Relaxed structures from a DFT study of interstitial H near the interface of amorphous HfO2 on amorphous InGaZn4O7

They can include metastable forms and reference structures, such as a clean host or a free molecule. Learned potentials proposed many of the starting structures, and made any amorphous part.

A periodic cell (Ga22HHf80In22O314Zn88, net moment 1 μB), relaxed in HSE06:
527
Lattice="11 11 0 -11 11 0 0 0 26.5684" pbc="T T T"
O -6.608 8.615 0.121
O 4.399 8.613 0.113
O -0.049 7.112 0.547
O -0.051 18.111 0.546
O 2.953 6.48 0.642
O 2.948 17.482 0.649
In 1.471 2.515 0.848
In 1.474 13.513 0.847
O -4.223 8.966 0.905
O 6.784 8.967 0.898
O -1.283 9.495 0.881
O -1.279 20.495 0.88
Zn 0.162 10.786 1.05
Zn 0.165 21.787 1.05
Zn -3.657 7.098 1.102
Zn -3.655 18.098 1.099
O -4.834 5.543 1.315
O -4.831 16.543 1.313
Zn -8.14 8.375 1.417
Zn 2.862 8.377 1.401
Zn -5.099 12.79 1.417
Zn 5.905 12.789 1.415
O 1.298 4.478 1.463
O -9.136 9.969 1.502
O 1.866 9.97 1.493
O -5.84 10.977 1.509
O 5.162 10.976 1.504
O 1.295 15.474 1.461
In -3.013 10.507 1.562
In 7.992 10.508 1.558
O -0.13 1.585 2.02
Zn 4.417 6.024 1.951
O -0.131 12.584 2.02
Zn 4.417 17.029 1.959
Zn -0.826 7.916 2.181
Zn -7.678 11.072 2.169
Zn 3.324 11.07 2.165
Zn -0.828 18.916 2.179
O -3.179 12.428 2.285
O 7.823 12.428 2.283
Zn -5.458 9.158 2.484
Zn 5.547 9.163 2.475
O -8.374 12.875 2.476
O 2.627 12.872 2.474
O -5.603 14.228 2.585
O 5.401 14.222 2.589
O -2.108 4.116 2.692
Zn -4.087 4.367 2.703
O -2.108 15.115 2.694
Zn -4.087 15.368 2.703
Ga -1.695 2.357 2.763
O -2.566 7.236 2.782
O 4.245 7.823 2.842
Ga -1.696 13.355 2.764
O -2.567 18.234 2.78
O -6.761 7.819 2.858
Zn 1.48 5.178 3.211
Zn 1.479 16.176 3.207
O 3.461 5.443 3.617
O -3.947 9.954 3.568
O 7.054 9.955 3.565
O 3.459 16.435 3.616
Zn 0.989 1.854 3.722
O 0.117 6.502 3.666
Zn 0.989 12.852 3.721
In -7.261 14.22 3.735
In 3.739 14.217 3.733
O 0.116 17.502 3.665
O -0.731 9.166 3.923
O -0.736 20.165 3.923
O -7.014 10.583 4.02
O 3.988 10.579 4.015
In -1.958 5.697 4.127
In -1.957 16.696 4.127
O 1.734 3.539 4.437
Zn -2.786 8.656 4.406
Zn 8.212 8.653 4.402
Zn -5.215 11.224 4.395
Zn 5.786 11.223 4.395
O 1.733 14.537 4.435
O -1.036 1.877 4.5
Ga 3.666 7.096 4.545
O -1.036 12.876 4.501
O -3.914 4.88 4.624
O 2.201 8.346 4.607
O -3.914 15.882 4.625
Ga 3.649 18.079 4.567
O 2.195 19.347 4.603
Zn -0.859 10.938 4.726
Zn 10.138 10.938 4.724
Ga 0.41 7.944 4.78
Ga 0.405 18.945 4.779
O -5.984 13.083 5.041
O 5.014 13.08 5.042
O -9.721 11.308 5.101
O 1.282 11.308 5.102
Ga -8.263 10.034 5.179
Ga 2.741 10.036 5.18
Zn -4.637 14.373 5.503
Zn 6.361 14.371 5.501
O -2.724 7.19 5.668
O -5.948 7.4 5.699
O 5.056 7.404 5.694
O -2.722 18.19 5.668
Zn 1.035 4.675 5.926
O -0.966 4.954 5.862
Zn 1.041 15.68 5.92
O -0.962 15.956 5.863
Zn -1.437 3.056 6.098
Zn -4.478 6.149 6.085
O -2.093 10.435 6.125
O 8.909 10.438 6.127
Zn -1.433 14.058 6.098
Zn -4.477 17.15 6.087
O 2.332 6.063 6.344
O 2.352 17.073 6.316
O -4.984 10.86 6.385
O 6.019 10.861 6.384
O 0.068 7.934 6.577
O 0.073 18.933 6.578
Ga 1.191 1.343 6.659
Ga 1.192 12.347 6.658
O -3.23 13.43 6.744
O 7.768 13.43 6.745
Zn -5.64 8.992 6.764
Zn 5.359 8.995 6.766
Zn -6.326 12.314 6.773
Zn 4.673 12.311 6.774
O 0.456 2.98 6.932
O -7.693 9.52 6.89
O 3.318 9.534 6.889
O 0.461 13.986 6.929
O -5.639 15.526 6.901
O 5.362 15.524 6.9
Ga -3.313 11.52 6.951
Ga 7.687 11.521 6.952
In -1.541 6.567 7.323
In -1.539 17.568 7.324
Zn -0.819 9.567 7.367
O -8.143 12.137 7.415
O 2.856 12.144 7.419
Zn -0.819 20.566 7.366
Zn 3.7 5.294 7.501
Zn 3.704 16.3 7.5
Zn 1.958 7.616 7.589
Zn 1.977 18.636 7.573
O 0.143 0.275 7.73
O 0.137 11.281 7.726
O -3.366 5.535 7.998
O -3.366 16.537 7.998
O -4.656 8.351 8.367
O 6.342 8.351 8.369
In -4.417 14.672 8.432
In 6.582 14.672 8.431
Ga -8.333 10.457 8.477
Ga 2.668 10.457 8.476
O -5.751 13.032 8.505
O 5.248 13.032 8.506
Zn 0.647 3.891 8.726
O -0.321 5.577 8.734
Zn 0.648 14.894 8.724
O -0.323 16.576 8.738
O -1.606 8.394 8.754
O 1.476 9.075 8.847
O -3.297 11.267 8.757
O 7.702 11.268 8.759
O -1.609 19.393 8.751
O 2.612 4.143 8.921
O 3.503 6.893 8.878
O 2.612 15.15 8.918
O 3.506 17.895 8.867
O 1.479 20.073 8.854
Zn -7.672 13.354 9.218
Zn 3.326 13.357 9.215
Ga 0.259 0.921 9.457
Zn -6.364 8.359 9.482
Zn 4.634 8.359 9.483
Ga 0.258 11.922 9.454
In -4.257 6.47 9.617
O -6.801 10.255 9.605
O 4.197 10.255 9.607
Zn -5.254 11.542 9.619
Zn 5.743 11.544 9.621
In -4.258 17.468 9.62
O -0.301 2.589 9.819
In -3.293 9.35 9.806
In 7.703 9.35 9.805
O -8.942 11.77 9.841
O 2.056 11.768 9.841
O -0.3 13.591 9.816
O -5.638 15.903 10.041
O 5.361 15.907 10.041
In -0.061 8.943 10.29
In -0.065 19.939 10.285
O -0.872 10.874 10.394
O 10.129 10.871 10.394
Zn -2.74 12.36 10.437
Zn 8.256 12.361 10.438
O -3.627 14.13 10.406
O 7.369 14.13 10.405
In 3.314 5.509 10.465
Ga -0.724 5.928 10.465
In 3.315 16.516 10.463
Ga -0.725 16.926 10.469
O -2.569 6.126 10.882
O -4.927 7.998 10.866
O 6.066 7.993 10.869
O -2.57 17.123 10.886
O -6.917 13.093 11.047
O 4.079 13.095 11.046
O 0.516 7.133 11.075
O -4.089 10.989 11.094
O 6.905 10.989 11.096
O 0.51 18.135 11.08
Zn -5.425 14.354 11.369
Zn 5.572 14.357 11.37
O -2.064 8.871 11.489
In -7.665 10.987 11.539
In 3.332 10.987 11.54
O -2.07 19.871 11.487
Zn -2.575 4.275 11.635
Zn -2.575 15.274 11.639
O -0.577 4.561 11.712
O -0.576 15.56 11.718
Zn -0.236 2.632 11.777
Zn -0.236 13.631 11.773
O -9.398 9.819 11.943
O 1.6 9.81 11.936
O 2.304 4.609 12.084
O 3.711 6.921 12.072
O 2.308 15.619 12.086
O 3.71 17.941 12.052
Zn 2.052 7.959 12.173
Zn -1.577 10.621 12.244
Zn 9.423 10.621 12.241
Zn 2.051 18.967 12.169
O -1.919 12.604 12.296
O 9.078 12.603 12.294
Zn -8.249 13.678 12.402
Zn 2.747 13.682 12.396
Zn -2.697 7.394 12.55
Ga -5.833 7.961 12.575
Ga 5.165 7.956 12.581
O 4.712 9.744 12.589
O -6.281 9.75 12.589
Zn -2.698 18.394 12.55
Zn -4.624 10.796 12.945
Zn 6.366 10.796 12.945
O 1.023 1.843 12.974
O 1.022 12.837 12.967
Zn 0.546 5.458 13.079
Zn 0.557 16.456 13.08
O -5.854 15.022 13.172
O 5.143 15.022 13.173
O -4.457 7.041 13.423
O 6.544 7.037 13.426
O -7.276 11.949 13.459
O 3.719 11.944 13.46
O -2.822 4.106 13.557
Zn 3.479 5.114 13.631
O -2.817 15.108 13.564
Zn 3.478 16.103 13.646
Zn -9.953 10.87 13.695
Zn 1.05 10.857 13.691
O 1.39 7.124 13.783
O -4.457 12.628 13.785
O 6.532 12.629 13.787
O 1.395 18.127 13.782
O -1.447 6.661 13.884
O -0.798 9.975 13.883
Ga -2.729 13.279 13.865
Ga 8.261 13.279 13.861
O -1.447 17.665 13.886
O -0.798 20.978 13.879
Zn -4.511 5.096 13.973
Zn -4.511 16.095 13.98
Zn -0.258 8.124 14.343
O -3.827 9.603 14.284
O 7.164 9.602 14.285
Zn -0.254 19.128 14.336
O 2.954 3.207 14.404
O 2.943 14.205 14.391
O -0.076 4.269 14.639
Zn -6.924 10.273 14.612
Zn 4.073 10.269 14.612
O -6.485 8.214 14.723
O 4.515 8.205 14.725
Hf -6.193 13.246 14.679
Hf 4.797 13.246 14.686
O -0.066 15.272 14.651
O -8.814 9.737 14.901
O 2.188 9.721 14.894
Hf 1.134 2.697 14.984
Hf 1.127 13.678 14.977
O -1.69 12.54 15.185
O 9.293 12.532 15.182
Hf -1.724 16.264 15.349
Hf -1.725 5.263 15.354
O 3.1 5.76 15.447
Hf 2.577 7.717 15.427
Hf -2.256 10.335 15.379
Hf 8.737 10.34 15.373
Hf 2.579 18.727 15.424
Hf -4.489 7.854 15.526
Hf 6.504 7.854 15.529
O 3.116 16.771 15.458
O -3.733 5.899 15.608
O 0.972 11.843 15.586
O -10.032 11.864 15.597
O -3.733 16.904 15.616
O -6.23 11.704 16.019
O 4.766 11.696 16.02
O -5.9 14.777 16.04
O 5.078 14.777 16.044
O -2.525 8.352 16.108
O -2.532 19.359 16.11
O -2.815 3.767 16.232
O 0.643 7.957 16.165
O -2.808 14.771 16.238
O 0.641 18.962 16.161
O -3.463 11.477 16.547
O -0.759 10.004 16.633
O 7.531 11.467 16.552
O -0.758 21.011 16.62
O 1.822 3.316 16.808
O 1.854 14.248 16.8
Hf -9.698 10.281 16.866
Hf 1.302 10.27 16.864
O -5.594 6.588 17.014
O 5.386 6.575 17.017
O -5.121 9.122 16.998
O 5.868 9.108 17.009
Hf 3.38 4.63 17.126
O -1.183 6.033 17.133
Hf 3.352 15.639 17.149
O -1.188 17.043 17.133
O -8.099 8.764 17.196
O 2.9 8.765 17.195
Hf -2.271 13.078 17.227
Hf 8.723 13.075 17.225
H 1.096 16.506 17.155
Hf -4.416 4.717 17.369
Hf -4.408 15.718 17.375
Hf -0.91 8.04 17.47
Hf -0.918 19.057 17.46
Hf -5.151 11.081 17.665
Hf 5.842 11.075 17.668
O -0.76 3.513 18.053
O -9.068 11.705 18.076
O 1.927 11.686 18.082
O -0.747 14.517 18.052
Hf -6.509 7.936 18.184
Hf 4.475 7.928 18.189
O -0.86 1.038 18.299
O 2.976 6.223 18.318
O -0.856 12.041 18.301
O -3.761 13.861 18.33
O 7.233 13.857 18.328
O 3.04 17.248 18.379
Hf 0.897 2.307 18.513
Hf 0.902 13.296 18.514
O -6.12 15.261 18.497
O 4.875 15.258 18.496
O 0.314 20.402 18.643
O -3.327 5.799 18.74
O 0.316 9.394 18.65
O -3.322 16.805 18.745
O -2.259 8.663 18.919
O -2.258 19.665 18.92
O -6.264 9.885 18.964
O 4.729 9.878 18.968
O -3.507 11.287 19.008
O 7.487 11.283 19.012
O 2.315 3.797 19.207
Hf -1.46 5.091 19.188
O -5.913 12.487 19.212
O 5.083 12.483 19.211
O 2.315 14.81 19.192
Hf -1.455 16.089 19.194
O 0.305 6.862 19.341
O 0.32 17.873 19.351
Hf -1.644 10.602 19.569
Hf 9.353 10.606 19.569
O -5.366 7.435 19.842
O 5.634 7.423 19.835
Hf 1.845 5.674 20.079
Hf -6.821 14.224 20.087
Hf 4.179 14.224 20.086
Hf 1.849 16.679 20.098
Hf -3.341 7.689 20.303
Hf 7.659 7.682 20.297
Hf -3.802 12.976 20.317
Hf 7.196 12.977 20.315
O -2.357 3.62 20.374
Hf 1.061 8.759 20.373
O -2.352 14.62 20.373
Hf 1.056 19.76 20.371
O 0.622 1.992 20.516
O 0.626 12.994 20.519
O 2.753 7.563 20.621
O -8.61 10.302 20.564
O 2.391 10.299 20.573
Hf -6.652 10.965 20.555
Hf 4.348 10.964 20.557
O -0.064 4.668 20.726
O -0.062 15.67 20.728
O 2.734 18.566 20.678
O -2.023 12.113 20.848
O 8.973 12.113 20.848
O -2.022 6.394 20.925
O -2.016 17.394 20.924
O -0.128 10.332 21.054
O -5.109 14.407 21.105
O 5.888 14.405 21.105
O -0.132 21.332 21.053
O 3.562 4.983 21.187
O -7.677 12.659 21.177
O 3.32 12.659 21.173
O 3.557 15.97 21.198
O -2.65 9.507 21.286
O 8.346 9.506 21.287
O -4.848 11.509 21.428
O 6.15 11.51 21.43
Hf -0.996 2.726 21.568
Hf -0.993 13.725 21.571
Hf -6.313 7.386 21.677
Hf 4.687 7.38 21.669
Hf -9.427 11.706 21.834
Hf 1.575 11.705 21.838
O -6.294 9.442 21.897
O 4.71 9.436 21.892
O -0.052 7.978 22.067
O -0.051 18.977 22.066
O -4.293 7.985 22.166
O 6.707 7.975 22.158
O 1.397 5.936 22.309
O 1.395 16.923 22.321
Hf -0.779 5.883 22.452
Hf -0.78 16.885 22.459
O -5.258 5.882 22.64
O 5.735 5.879 22.642
Hf -4.413 10.037 22.72
Hf 6.593 10.031 22.711
O -3.156 13.527 22.662
O 7.844 13.529 22.664
Hf -1.12 9.856 22.849
Hf -1.119 20.855 22.848
O -0.161 1.154 22.941
O -0.162 12.149 22.944
O 1.736 3.26 22.975
O -9.382 9.723 23.005
O 1.62 9.718 23.009
O 1.729 14.247 22.973
Hf -4.465 15.064 22.963
Hf 6.536 15.065 22.964
Hf 2.955 4.684 23.137
Hf 2.948 15.671 23.146
O -0.703 3.936 23.19
O -0.707 14.935 23.192
O -2.726 5.487 23.429
O 3.556 7.27 23.356
O -2.729 16.486 23.425
O 3.565 18.267 23.366
Hf 1.538 18.705 23.449
Hf 1.527 7.704 23.461
O -2.721 10.88 23.556
O 8.279 10.879 23.555
O -6.382 14.481 23.628
O 4.618 14.479 23.629
O -2.169 8.269 23.791
O -8.644 11.991 23.777
O 2.361 11.985 23.778
O -2.168 19.265 23.786
Hf -3.891 7.072 24.095
Hf -3.891 18.071 24.093
O -5.273 11.589 24.228
O 5.727 11.59 24.231
Hf 0.539 2.466 24.487
O -0.042 6.718 24.477
O -4.947 8.887 24.5
O 6.056 8.886 24.492
Hf 0.535 13.462 24.491
O -0.037 17.722 24.474
Hf -3.249 12.503 24.644
Hf 7.754 12.504 24.64
O -0.221 9.664 24.74
O -0.224 20.669 24.74
Hf -6.946 12.882 24.849
Zn -1.864 4.136 24.882
O 2.457 5.676 24.857
Hf 4.058 12.879 24.85
Zn -1.865 15.134 24.884
O 2.461 16.67 24.864
Hf -9.165 10.431 24.991
Hf 1.838 10.429 24.995
O -3.822 14.574 24.956
O 7.176 14.574 24.956
O -1.462 2.099 25.097
O -1.464 13.097 25.101
O -5.405 6.118 25.253
O 5.596 6.117 25.25
O 2.149 8.411 25.275
O 2.148 19.412 25.268
Hf -7.095 7.158 25.466
Hf 3.907 7.159 25.458
O 2.396 2.898 25.597
Hf -1.151 8.092 25.642
O 2.394 13.896 25.593
Hf -1.148 19.092 25.638
O -0.013 4.104 25.732
O -7.338 11.021 25.744
O 3.664 11.02 25.748
O -0.015 15.104 25.73
O -2.808 6.991 25.907
O -2.806 17.99 25.904
O 0.818 0.879 26.047
Hf 5.562 10.182 26.05
O 0.816 11.879 26.046
Hf -5.443 10.182 26.055
O -3.719 11.383 26.306
O 7.285 11.385 26.304
Zn -5.094 15.398 26.254
Zn 5.905 15.399 26.254
Hf 1.088 5.639 26.395
O -5.889 13.598 26.366
O 5.109 13.6 26.368
Hf 1.088 16.638 26.396
